Relaxed structures: Pnma YScO3(110) on R-3m Sb2Te3(0001)

2 cells of YScO3(110) on 7 of Sb2Te3(0001), with [1-11] along [41-50]; the film is strained by +4.6% and +0.7% in the plane and −1.6% along its normal. The learned potential PET-MAD placed the film on the substrate, for up to three pairs of terminations. DFT then relaxed up to 6 Å on each side of the interface, with the rest of the substrate held and the rest of the film rigid, and the same atoms of each slab alone.

The strained slab of Pnma YScO3(110) alone (96 O, 32 Sc and 32 Y atoms), relaxed in r2SCAN+rVV10:
160
Lattice="-2.141 11.1251 0 -8.5641 -7.4168 0 0 0 32" pbc="T T F"
O -5.676 0.602 7.087
Y -1.929 6.523 7.069
O -4.348 4.146 7.206
O -1.368 4.408 7.16
O -8.745 0.238 7.279
Y -5.973 2.765 7.282
O -7.01 4.823 7.604
O -2.76 8.592 7.566
Sc -8.401 -3.55 8.245
Sc -4.147 0.104 8.193
Sc -9.569 1.919 8.216
Sc -5.306 5.669 8.217
O -7.443 2.252 8.79
O -3.122 6.048 8.792
Y -7.255 -0.094 8.906
Y -2.942 3.685 8.884
O -10.006 3.775 8.959
O -5.701 7.53 8.95
O -4.455 1.876 9.168
O -6.666 -4.059 9.256
O -2.432 -0.316 9.28
O -8.623 -1.945 9.44
O -5.209 -1.044 9.356
O -0.919 2.673 9.357
Y -8.205 4.886 9.449
Y -3.893 8.621 9.464
O -5.457 4.504 9.845
O -9.772 0.82 9.874
Sc -5.107 -3.018 10.215
Sc -0.839 0.711 10.212
Sc -6.129 2.591 10.491
Sc -1.818 6.309 10.476
O -6.644 0.664 10.954
O -2.425 4.4 10.959
Y -8.364 -3.588 11.267
Y -4.104 0.1 11.258
O -7.829 3.472 11.269
O -3.545 7.192 11.273
O -7.068 6.346 11.447
O -7.893 -5.781 11.527
O -3.613 -2.064 11.531
O -2.806 10.068 11.456
O -6.52 -2.385 11.742
O -2.262 1.329 11.728
Y -9.295 1.834 11.8
Y -4.978 5.536 11.78
O -9.15 -0.845 12.086
O -4.865 2.823 12.065
Sc -7.153 -0.539 12.618
Sc -2.87 3.17 12.618
Sc -8.222 5.026 12.617
Sc -3.94 8.734 12.617
O -5.14 -0.211 13.188
O -0.858 3.497 13.188
Y -5.043 -2.853 13.495
Y -0.761 0.856 13.495
O -7.786 1.302 13.489
O -3.504 5.011 13.489
O -6.438 4.638 13.714
O -2.155 8.346 13.714
O -9.381 3.707 13.789
O -5.099 7.415 13.789
O -6.459 -4.557 14.023
O -2.177 -0.849 14.023
Y -5.884 2.452 14.009
Y -1.602 6.16 14.009
O -7.592 -1.711 14.331
O -3.31 1.997 14.331
Sc -8.187 -3.668 14.892
Sc -3.905 0.04 14.892
Sc -9.258 1.895 14.894
Sc -4.976 5.603 14.894
O -8.78 -5.624 15.457
O -4.498 -1.916 15.457
O -5.633 0.928 15.767
O -1.351 4.637 15.767
Y -8.353 5.046 15.778
Y -4.071 8.754 15.778
O -9.13 0.086 16.001
O -4.848 3.794 16.001
O -7.797 2.859 16.075
O -3.515 6.567 16.075
Y -7.048 -0.775 16.291
Y -2.766 2.933 16.291
O -6.448 6.192 16.302
O -2.166 9.9 16.302
O -6.953 -3.42 16.6
O -2.671 0.289 16.6
Sc -4.942 -3.091 17.171
Sc -0.66 0.617 17.171
Sc -6.011 2.473 17.17
Sc -1.729 6.181 17.17
O -9.353 4.653 17.741
O -5.071 8.361 17.741
O -5.576 -1.251 18.042
Y -9.255 2.011 18.048
O -1.294 2.458 18.042
Y -4.973 5.72 18.048
O -8.509 -1.623 18.266
O -7.17 1.154 18.342
O -4.227 2.085 18.266
O -2.888 4.862 18.342
Y -7.956 -3.809 18.562
Y -3.674 -0.101 18.562
O -6.389 4.015 18.575
O -2.107 7.724 18.575
O -5.381 -4.264 18.883
O -1.1 -0.556 18.883
Sc -7.047 -0.658 19.446
Sc -2.765 3.05 19.446
Sc -8.117 4.904 19.445
Sc -3.835 8.613 19.445
O -8.735 2.967 19.98
O -4.453 6.675 19.98
O -7.716 -5.335 20.324
O -3.434 -1.627 20.324
Y -6.083 2.467 20.29
Y -1.801 6.176 20.29
O -6.984 -2.488 20.537
O -2.702 1.22 20.537
O -5.577 0.293 20.612
O -1.294 4.002 20.612
Y -4.893 -3.268 20.801
O -8.526 -0.043 20.795
Y -0.611 0.44 20.801
O -4.244 3.665 20.795
O -6.859 5.177 21.111
O -2.577 8.886 21.111
Sc -9.165 1.78 21.585
Sc -4.883 5.488 21.585
Sc -8.139 -3.84 21.846
Sc -3.857 -0.132 21.846
O -7.166 2.131 22.206
O -2.884 5.839 22.206
Y -7.172 -0.608 22.609
Y -2.89 3.1 22.609
O -6.218 -4.213 22.721
O -1.936 -0.505 22.721
O -9.711 3.624 22.696
O -5.429 7.333 22.696
O -5.107 -1.536 22.8
O -0.825 2.172 22.8
O -8.528 -2.231 23.105
O -4.246 1.477 23.105
Y -7.681 4.756 23.173
Y -3.398 8.465 23.173
O -9.644 0.533 23.291
O -5.362 4.241 23.291
Sc -4.887 -3.321 23.842
Sc -0.605 0.387 23.842
Sc -6.026 2.147 23.848
Sc -1.743 5.855 23.848
O -7.055 0.542 24.494
O -2.773 4.251 24.494
O -7.51 3.249 24.809
O -3.228 6.958 24.809
Y -8.96 1.725 24.941
Y -4.678 5.433 24.941
O -6.724 6.209 24.933
O -2.441 9.918 24.933

The interface (96 O, 42 Sb, 32 Sc, 63 Te and 32 Y atoms), relaxed in r2SCAN+rVV10:
265
Lattice="-2.141 11.1251 0 -8.5641 -7.4168 0 0 0 64" pbc="T T F"
Te -6.418 -3.708 7.696
Te -8.559 0 7.696
Te -4.277 0 7.696
Te -10.7 3.709 7.696
Te -6.418 3.709 7.696
Te -2.136 3.709 7.696
Te -4.277 7.417 7.696
Sb -8.56 -2.469 9.387
Sb -4.278 -2.469 9.387
Sb -6.419 1.239 9.387
Sb -2.137 1.239 9.387
Sb -8.56 4.948 9.387
Sb -4.278 4.948 9.387
Sb -2.137 8.656 9.387
Te -8.562 -4.942 11.359
Te -6.421 -1.234 11.359
Te -2.139 -1.234 11.359
Te -8.562 2.474 11.359
Te -4.28 2.474 11.359
Te -6.421 6.183 11.359
Te -2.139 6.183 11.359
Sb -6.423 -3.708 13.326
Sb -8.564 0 13.326
Sb -4.282 0 13.326
Sb 0 0 13.326
Sb -6.423 3.708 13.326
Sb -2.141 3.708 13.326
Sb -4.282 7.417 13.326
Te -8.564 -2.472 15.027
Te -4.282 -2.472 15.027
Te -6.423 1.236 15.027
Te -2.141 1.236 15.027
Te -8.564 4.944 15.027
Te -4.282 4.944 15.027
Te -2.141 8.653 15.027
Te -8.564 -4.945 18.056
Te -6.423 -1.236 18.056
Te -2.141 -1.236 18.056
Te -8.564 2.472 18.056
Te -4.282 2.472 18.056
Te -6.423 6.181 18.056
Te -2.141 6.181 18.056
Sb -6.423 -3.708 19.758
Sb -8.564 0 19.758
Sb -4.282 0 19.758
Sb 0 0 19.758
Sb -6.423 3.708 19.758
Sb -2.141 3.708 19.758
Sb -4.282 7.417 19.758
Te -8.564 -2.472 21.731
Te -4.282 -2.472 21.731
Te -6.423 1.236 21.731
Te -2.141 1.236 21.731
Te -8.564 4.944 21.731
Te -4.282 4.944 21.731
Te -2.141 8.653 21.731
Sb -8.564 -4.945 23.705
Sb -6.423 -1.236 23.705
Sb -2.141 -1.236 23.705
Sb -8.564 2.472 23.705
Sb -4.282 2.472 23.705
Sb -6.423 6.181 23.705
Sb -2.141 6.181 23.705
Te -6.423 -3.708 25.406
Te -8.564 0 25.406
Te -4.282 0 25.406
Te 0 0 25.406
Te -6.423 3.708 25.406
Te -2.141 3.708 25.406
Te -4.282 7.417 25.406
Te -8.564 -2.472 28.435
Te -4.282 -2.472 28.435
Te -6.423 1.236 28.435
Te -2.141 1.236 28.435
Te -8.564 4.944 28.435
Te -4.282 4.944 28.435
Te -2.141 8.653 28.435
Sb -8.564 -4.945 30.137
Sb -6.423 -1.236 30.137
Sb -2.141 -1.236 30.137
Sb -8.564 2.472 30.137
Sb -4.282 2.472 30.137
Sb -6.423 6.181 30.137
Sb -2.141 6.181 30.137
Te -4.237 7.433 32.045
Te -8.564 0.002 32.067
Te -4.303 -0.013 32.104
Te -2.189 3.697 32.134
Te -6.433 3.761 32.129
Te -6.41 -3.729 32.161
Te -0.004 -0.002 32.15
Sb -8.637 -2.45 34.018
Sb -4.287 -2.5 33.984
Sb -6.369 1.339 33.999
Sb -2.038 1.199 34.127
Sb -8.62 4.876 34.204
Sb -4.294 4.92 34.158
Sb -2.172 8.655 34.25
Te -6.383 -1.217 35.499
Te -8.593 -4.885 35.796
Te -4.323 2.521 35.783
Te -2.08 -1.231 35.909
Te -8.559 2.425 35.89
Te -6.482 6.184 35.858
Te -2.134 6.172 35.864
O -7.945 -3.167 37.83
O -3.688 0.518 37.824
O -6.82 -0.091 38.413
Y -1.89 1.471 38.398
O -2.509 3.569 38.357
Y -6.181 -2.194 38.45
O -8.136 -6.534 38.577
O -3.879 -2.783 38.592
Sc -9.415 -2.972 39.084
Sc -5.133 0.742 39.101
Sc -10.494 2.781 39.289
Sc -6.218 6.507 39.267
O -6.109 4.489 39.593
O -1.833 8.186 39.587
O -5.837 -3.944 39.995
O -1.556 -0.225 39.986
Y -8.232 0.319 40.075
Y -3.949 4.007 40.053
O -5.001 -0.9 40.338
O -0.713 2.789 40.306
Y -7.295 -5.583 40.419
O -7.887 -1.913 40.36
Y -3.017 -1.861 40.426
O -3.605 1.796 40.354
O -6.457 1.602 40.54
O -2.188 5.295 40.516
O -9.094 3.137 40.699
O -4.813 6.865 40.686
Sc -6.999 3.459 41.249
Sc -2.729 7.16 41.244
Sc -6.126 -2.301 41.468
Sc -1.842 1.417 41.454
O -9.368 -0.055 42.008
O -5.076 3.679 42.002
O -7.715 5.226 42.162
O -3.428 8.936 42.158
Y -9.335 -2.643 42.26
Y -5.05 1.049 42.265
O -8.544 -6.355 42.445
O -4.265 -2.649 42.452
O -2.955 0.192 42.647
O -7.243 -3.514 42.654
O -6.439 -0.697 42.778
Y -10.053 2.603 42.778
O -2.153 3.015 42.772
Y -5.767 6.306 42.768
O -7.564 2.178 43.039
O -3.28 5.889 43.035
Sc -7.071 -5.352 43.645
Sc -2.789 -1.644 43.645
Sc -8.14 0.211 43.646
Sc -3.858 3.92 43.646
O -8.752 -1.733 44.216
O -4.469 1.975 44.216
Y -6.151 -2.207 44.523
O -9.871 1.102 44.518
Y -1.869 1.501 44.523
O -5.589 4.81 44.518
O -9.083 3.952 44.742
O -4.801 7.66 44.742
O -5.6 -4.393 44.817
O -1.318 -0.685 44.817
Y -6.999 3.092 45.038
Y -2.717 6.8 45.038
O -8.544 -4.758 45.051
O -4.262 -1.049 45.051
O -6.916 0.479 45.359
O -2.634 4.188 45.359
Sc -9.177 -2.92 45.921
Sc -4.894 0.788 45.921
Sc -10.247 2.643 45.922
Sc -5.965 6.351 45.922
O -7.156 -2.612 46.486
O -2.874 1.096 46.486
Y -7.072 -5.22 46.806
Y -2.79 -1.511 46.806
O -5.527 2.626 46.795
O -1.245 6.334 46.795
O -8.475 2.258 47.029
O -4.193 5.966 47.029
O -7.128 5.043 47.104
O -2.846 8.752 47.104
O -8.479 -6.941 47.331
O -4.197 -3.233 47.331
Y -7.92 0.074 47.319
Y -3.638 3.783 47.319
O -5.317 -0.398 47.628
O -1.035 3.31 47.628
Sc -5.929 -2.341 48.199
Sc -1.647 1.367 48.199
Sc -7.001 3.22 48.198
Sc -2.719 6.929 48.198
O -6.541 -4.286 48.769
O -2.259 -0.578 48.769
O -7.66 -1.451 49.071
O -3.378 2.257 49.071
Y -10.363 2.657 49.076
Y -6.081 6.365 49.076
O -6.872 1.399 49.294
O -2.591 5.107 49.294
O -9.812 0.47 49.37
O -5.53 4.179 49.37
Y -9.07 -3.169 49.59
Y -4.788 0.539 49.59
O -8.474 3.815 49.604
O -4.192 7.523 49.604
O -4.705 -2.074 49.912
O -0.423 1.635 49.912
Sc -6.966 -5.473 50.473
Sc -2.684 -1.765 50.473
Sc -8.036 0.09 50.474
Sc -3.754 3.799 50.474
O -7.064 5.936 51.066
O -2.782 9.644 51.066
O -7.618 -3.648 51.336
O -3.336 0.06 51.336
Y -7.008 3.429 51.337
Y -2.725 7.138 51.337
O -6.238 -0.33 51.458
O -1.956 3.379 51.458
O -9.238 -1.217 51.676
O -4.956 2.491 51.676
Y -5.706 -2.518 51.875
Y -1.424 1.19 51.875
O -8.353 1.668 51.969
O -4.071 5.376 51.969
O -9.529 4.491 52.117
O -5.247 8.2 52.117
Sc -9.157 -3.114 52.658
Sc -4.875 0.594 52.658
Sc -10.024 2.617 52.857
Sc -5.742 6.326 52.857
O -6.335 4.293 53.396
O -2.053 8.002 53.396
O -5.362 -4.001 53.594
O -1.08 -0.293 53.594
Y -8.303 -0.116 53.727
Y -4.021 3.592 53.727
O -9.028 -4.894 53.781
O -7.616 -2.192 53.795
O -4.746 -1.186 53.781
O -3.334 1.516 53.795
Y -6.896 -5.555 54.072
Y -2.614 -1.847 54.072
O -6.46 1.066 54.118
O -2.178 4.775 54.118
O -8.881 3.354 54.553
O -4.598 7.062 54.553
Sc -6.91 2.93 54.748
Sc -2.628 6.639 54.748
Sc -6.031 -2.554 55.074
Sc -1.749 1.155 55.074
O -9.422 -0.839 55.565
O -5.14 2.87 55.565
Y -9.102 -3.232 55.718
Y -4.82 0.477 55.718
O -7.107 -4.105 55.765
O -2.825 -0.397 55.765
O -6.018 -1.097 56.325
O -1.736 2.611 56.325

The strained slab of Pnma YScO3(110) alone (96 O, 32 Sc and 32 Y atoms), relaxed in r2SCAN+rVV10:
160
Lattice="-2.141 11.1251 0 -8.5641 -7.4168 0 0 0 32" pbc="T T F"
O -7.965 -3.193 6.769
O -3.683 0.514 6.769
Y -6.231 -2.221 7.339
O -6.828 -0.132 7.303
Y -1.949 1.488 7.339
O -2.546 3.577 7.303
O -8.211 -6.583 7.501
O -3.929 -2.875 7.501
Sc -5.143 0.721 7.996
Sc -0.861 4.429 7.996
Sc -6.266 6.492 8.319
Sc -1.983 10.201 8.319
O -6.12 4.48 8.518
O -1.838 8.188 8.518
O -5.897 -3.931 8.957
O -1.615 -0.223 8.957
Y -8.234 0.293 8.991
Y -3.952 4.001 8.991
Y -7.34 -5.58 9.344
O -7.905 -1.914 9.293
Y -3.058 -1.872 9.344
O -5.021 -0.916 9.257
O -3.623 1.794 9.293
O -0.739 2.793 9.257
O -6.486 1.597 9.458
O -2.204 5.305 9.457
O -9.12 3.169 9.671
O -4.838 6.877 9.671
Sc -7.015 3.457 10.195
Sc -2.733 7.165 10.194
Sc -6.152 -2.29 10.4
Sc -1.87 1.419 10.4
O -9.376 -0.049 10.944
O -5.094 3.659 10.944
O -7.717 5.245 11.09
O -3.435 8.953 11.09
Y -9.349 -2.643 11.192
Y -5.067 1.065 11.192
O -8.565 -6.342 11.394
O -4.283 -2.634 11.394
O -7.258 -3.501 11.608
O -2.975 0.208 11.608
O -6.455 -0.683 11.716
Y -10.068 2.619 11.738
O -2.173 3.025 11.716
Y -5.785 6.328 11.738
O -7.58 2.191 11.982
O -3.298 5.9 11.982
Sc -7.087 -5.344 12.586
Sc -2.805 -1.636 12.586
Sc -8.156 0.219 12.587
Sc -3.874 3.928 12.587
O -8.768 -1.726 13.157
O -4.486 1.983 13.157
Y -6.167 -2.199 13.464
O -9.887 1.109 13.459
Y -1.885 1.509 13.464
O -5.605 4.818 13.459
O -9.099 3.959 13.683
O -4.817 7.668 13.683
O -5.616 -4.386 13.758
O -1.334 -0.677 13.758
O -8.56 -4.75 13.992
O -4.278 -1.041 13.992
Y -7.015 3.099 13.979
Y -2.733 6.808 13.979
O -6.932 0.487 14.3
O -2.65 4.195 14.3
Sc -9.193 -2.913 14.862
Sc -4.911 0.796 14.862
Sc -10.263 2.651 14.863
Sc -5.981 6.359 14.863
O -7.172 -2.605 15.426
O -2.89 1.104 15.426
Y -7.089 -5.212 15.747
Y -2.806 -1.504 15.747
O -5.543 2.633 15.736
O -1.261 6.342 15.736
O -8.491 2.266 15.97
O -7.144 5.051 16.044
O -4.209 5.974 15.97
O -2.862 8.759 16.044
O -8.495 -6.933 16.271
O -4.213 -3.225 16.271
Y -7.937 0.082 16.26
Y -3.655 3.79 16.26
O -5.333 -0.39 16.569
O -1.051 3.318 16.569
Sc -5.945 -2.334 17.14
Sc -1.663 1.375 17.14
Sc -7.017 3.228 17.139
Sc -2.735 6.936 17.139
O -6.557 -4.279 17.71
O -2.275 -0.57 17.71
O -7.676 -1.443 18.011
O -3.394 2.265 18.011
Y -10.379 2.665 18.017
Y -6.097 6.373 18.017
O -6.889 1.406 18.235
O -2.607 5.115 18.235
O -9.828 0.478 18.311
O -5.546 4.187 18.311
Y -9.086 -3.162 18.531
Y -4.804 0.547 18.531
O -8.49 3.822 18.544
O -4.208 7.531 18.544
O -4.721 -2.066 18.853
O -0.439 1.642 18.853
Sc -6.982 -5.466 19.414
Sc -2.7 -1.757 19.414
Sc -8.053 0.098 19.416
Sc -3.77 3.806 19.416
O -7.08 5.944 20.007
O -2.798 9.652 20.007
O -7.634 -3.64 20.277
O -3.352 0.068 20.277
Y -7.024 3.437 20.278
Y -2.742 7.146 20.278
O -6.254 -0.322 20.399
O -1.972 3.386 20.399
O -9.254 -1.21 20.617
O -4.972 2.499 20.617
Y -5.723 -2.511 20.816
Y -1.44 1.198 20.816
O -8.369 1.675 20.91
O -4.087 5.384 20.91
O -9.545 4.499 21.058
O -5.263 8.207 21.058
Sc -9.173 -3.107 21.599
Sc -4.891 0.602 21.599
Sc -10.04 2.625 21.798
Sc -5.758 6.334 21.798
O -6.351 4.301 22.337
O -2.069 8.009 22.337
O -5.378 -3.993 22.535
O -1.096 -0.285 22.535
O -9.044 -4.886 22.722
O -7.632 -2.184 22.736
O -4.762 -1.178 22.722
Y -8.319 -0.109 22.669
O -3.35 1.524 22.736
Y -4.037 3.6 22.669
Y -6.912 -5.547 23.013
Y -2.63 -1.839 23.013
O -6.476 1.074 23.058
O -2.194 4.782 23.058
O -8.897 3.361 23.494
O -4.615 7.07 23.494
Sc -6.926 2.938 23.689
Sc -2.644 6.647 23.689
Sc -6.048 -2.546 24.015
Sc -1.765 1.162 24.015
O -9.438 -0.831 24.506
O -5.156 2.877 24.506
O -7.123 -4.098 24.706
Y -9.118 -3.224 24.659
O -2.841 -0.389 24.706
Y -4.836 0.484 24.659
O -6.034 -1.09 25.266
O -1.752 2.619 25.266
